Relaxed surfaces of BeSiS3 (P42/mnm)

Miller indices refer to the conventional cell with roughly a = 5.0 Å, c = 15.0 Å. A slab's termination, or an adsorbate's site, needn't be the most stable one. Unless it was free, the lattice is the bulk crystal's, which may come from another functional.

A (101) slab (12 Be, 36 S and 12 Si atoms), relaxed in r2SCAN:
60
Lattice="5.0129 0 0 0 15.8471 0 0 0 27.2348" pbc="T T F"
S 3.844 4.252 6.854
S 3.676 12.176 6.854
S 1.471 6.745 7.662
S 1.035 14.669 7.662
Be 4.778 3.011 8.109
Be 2.742 10.935 8.109
Si 2.628 5.072 8.324
Si 4.891 12.996 8.324
S 3.73 1.284 8.484
S 3.79 9.207 8.484
S 1.343 3.556 9.251
Si 2.525 7.656 9.272
S 1.164 11.48 9.251
Si 4.994 15.579 9.272
S 3.681 6.018 9.942
S 3.838 13.942 9.942
Be 2.495 1.985 10.074
Be 0.012 9.908 10.074
S 1.242 0.464 10.842
S 1.264 8.387 10.842
S 3.765 2.704 11.624
S 3.755 10.628 11.624
Be 0.001 1.18 12.426
Be 2.505 9.103 12.426
S 1.363 5.117 12.517
S 1.144 13.041 12.517
Si 2.507 3.453 13.186
S 3.758 7.59 13.248
Si 5.012 11.376 13.186
S 3.761 15.514 13.248
S 1.255 1.914 13.987
Si 2.506 6.051 14.049
S 1.252 9.838 13.987
Si 0.001 13.975 14.049
S 3.65 4.387 14.718
S 3.869 12.31 14.718
Be 2.508 0.401 14.809
Be 5.011 8.324 14.809
S 1.248 6.8 15.61
S 1.258 14.724 15.61
S 3.749 1.117 16.393
S 3.771 9.04 16.393
Be 2.518 7.52 17.161
Be 5.001 15.443 17.161
S 1.331 3.486 17.293
S 1.175 11.409 17.293
Si 2.488 1.849 17.962
S 3.67 5.948 17.984
Si 0.019 9.772 17.962
S 3.849 13.872 17.984
S 1.223 0.297 18.75
S 1.283 8.22 18.75
Si 2.385 4.432 18.911
Si 0.122 12.355 18.911
Be 0.235 6.493 19.126
Be 2.271 14.416 19.126
S 3.542 2.759 19.573
S 3.978 10.682 19.573
S 1.169 5.252 20.381
S 1.337 13.176 20.381

A (100) slab (12 Be, 36 S and 12 Si atoms), relaxed in r2SCAN:
60
Lattice="5.0129 0 0 0 15.0334 0 0 0 28.7572" pbc="T T F"
S 1.51 7.517 6.823
S 3.835 4.86 6.868
S 3.835 10.173 6.868
Si 2.638 6.138 7.995
Si 2.638 8.895 7.995
Be 4.78 4.109 8.446
Be 4.78 10.924 8.446
S 3.693 7.517 9.241
S 1.063 0 9.384
S 3.726 2.578 9.357
S 1.341 4.983 9.357
S 1.341 10.05 9.357
S 3.726 12.455 9.357
Si 4.988 1.377 10.601
Be 2.485 3.764 10.632
Be 2.485 11.269 10.632
Si 4.988 13.656 10.601
S 3.84 0 11.748
S 1.236 2.559 11.861
S 3.76 4.933 11.881
S 3.76 10.101 11.881
S 1.236 12.475 11.861
S 1.367 7.517 11.956
Be 5.005 3.751 13.131
Si 2.505 6.147 13.118
Si 2.505 8.886 13.118
Be 5.005 11.283 13.131
S 3.652 7.517 14.276
S 3.757 2.572 14.387
S 1.25 4.945 14.37
S 1.25 10.088 14.37
S 3.757 12.462 14.387
S 1.145 0 14.481
Si 5.012 1.37 15.639
Be 2.499 3.766 15.627
Be 2.499 11.267 15.627
Si 5.012 13.664 15.639
S 3.874 0 16.802
S 1.253 2.584 16.876
S 3.743 4.958 16.896
S 3.743 10.075 16.896
S 1.253 12.449 16.876
S 1.333 7.517 17.009
Be 4.991 3.752 18.125
Be 4.991 11.281 18.125
Si 2.482 6.139 18.156
Si 2.482 8.894 18.156
S 3.848 2.534 19.4
S 1.22 4.938 19.4
S 3.57 7.517 19.374
S 1.22 10.095 19.4
S 3.848 12.5 19.4
S 1.187 0 19.517
Be 2.274 3.408 20.311
Be 2.274 11.626 20.311
Si 0.132 1.379 20.762
Si 0.132 13.655 20.762
S 4.017 0 21.934
S 1.328 2.657 21.889
S 1.328 12.377 21.889

A (201) slab (20 Be, 60 S and 20 Si atoms), relaxed in r2SCAN with the first 50 atoms held:
100
Lattice="5.0129 0 0 0 30.4817 0 0 0 28.1624" pbc="T T F"
S 1.356 21.196 11.092
Si 0 30.186 11.216
S 1.254 8.509 11.413
S 3.759 23.75 11.415
Be 2.506 2.058 11.609
Be 0 17.299 11.609
S 3.76 10.848 11.805
S 1.252 26.09 11.803
Si 2.506 19.653 12.001
S 3.862 28.644 12.126
S 1.151 13.369 12.328
Si 2.506 22.36 12.453
S 1.252 0.683 12.649
S 3.76 15.923 12.651
Be 2.506 9.473 12.845
Be 0 24.714 12.845
S 3.759 3.022 13.041
S 1.254 18.263 13.039
Si 0 11.827 13.237
S 3.657 20.817 13.362
S 1.356 5.543 13.564
Si 0 14.533 13.689
S 3.759 8.097 13.887
S 1.254 23.338 13.885
Be 0 1.646 14.081
Be 2.506 16.887 14.081
S 1.252 10.437 14.275
S 3.76 25.677 14.277
Si 2.506 4 14.474
S 3.862 12.991 14.598
S 1.151 28.198 14.8
Si 2.506 6.707 14.925
S 3.76 0.27 15.123
S 1.252 15.511 15.122
Be 0 9.06 15.317
Be 2.506 24.301 15.317
S 1.254 2.61 15.512
S 3.759 17.851 15.513
Si 0 26.655 15.71
S 3.657 5.164 15.834
S 1.356 20.371 16.037
Si 0 29.362 16.161
S 1.254 7.685 16.358
S 3.759 22.925 16.359
Be 2.506 1.234 16.554
Be 0 16.475 16.554
S 3.76 10.024 16.749
S 1.252 25.265 16.748
Si 2.506 18.829 16.946
S 3.862 27.819 17.07
S 3.673 11.604 6.854
S 0.982 14.23 7.243
S 3.672 16.848 7.727
S 3.838 3.789 8.105
Si 4.874 12.67 8.177
Be 2.736 10.595 8.29
S 1.464 6.387 8.522
Si 4.864 15.391 8.623
S 3.782 8.943 8.947
S 1.16 11.314 9.329
S 3.769 26.43 9.329
Si 2.629 4.843 9.427
Be 2.722 17.325 9.403
Be 4.78 2.764 9.531
S 3.817 13.832 9.632
S 1.08 29.038 9.78
Si 2.517 7.544 9.973
S 3.746 1.095 10.173
S 1.147 16.32 10.155
Be 0.018 9.895 10.389
S 1.346 3.473 10.572
S 3.767 18.697 10.561
Be 2.787 25.406 10.717
Si 4.955 27.476 10.686
S 3.676 6.022 10.883
S 1.169 12.511 17.28
Be 0.28 23.609 17.445
Si 2.448 21.539 17.476
S 3.852 15.06 17.59
S 1.26 30.318 17.601
Be 2.524 8.638 17.773
S 3.654 2.213 18.008
S 1.24 17.438 17.99
Si 0.011 10.989 18.189
S 3.586 19.977 18.383
S 1.311 4.701 18.531
Be 2.274 15.769 18.632
Si 0.123 13.69 18.736
Be 0.216 1.208 18.76
S 3.666 7.219 18.833
S 1.263 22.585 18.833
S 1.276 9.59 19.216
Si 2.358 3.142 19.54
S 3.971 12.146 19.64
Be 0.229 7.938 19.872
Si 2.368 5.863 19.985
S 1.331 14.745 20.058
S 1.166 1.685 20.436
S 3.488 4.303 20.92
S 1.167 6.929 21.309
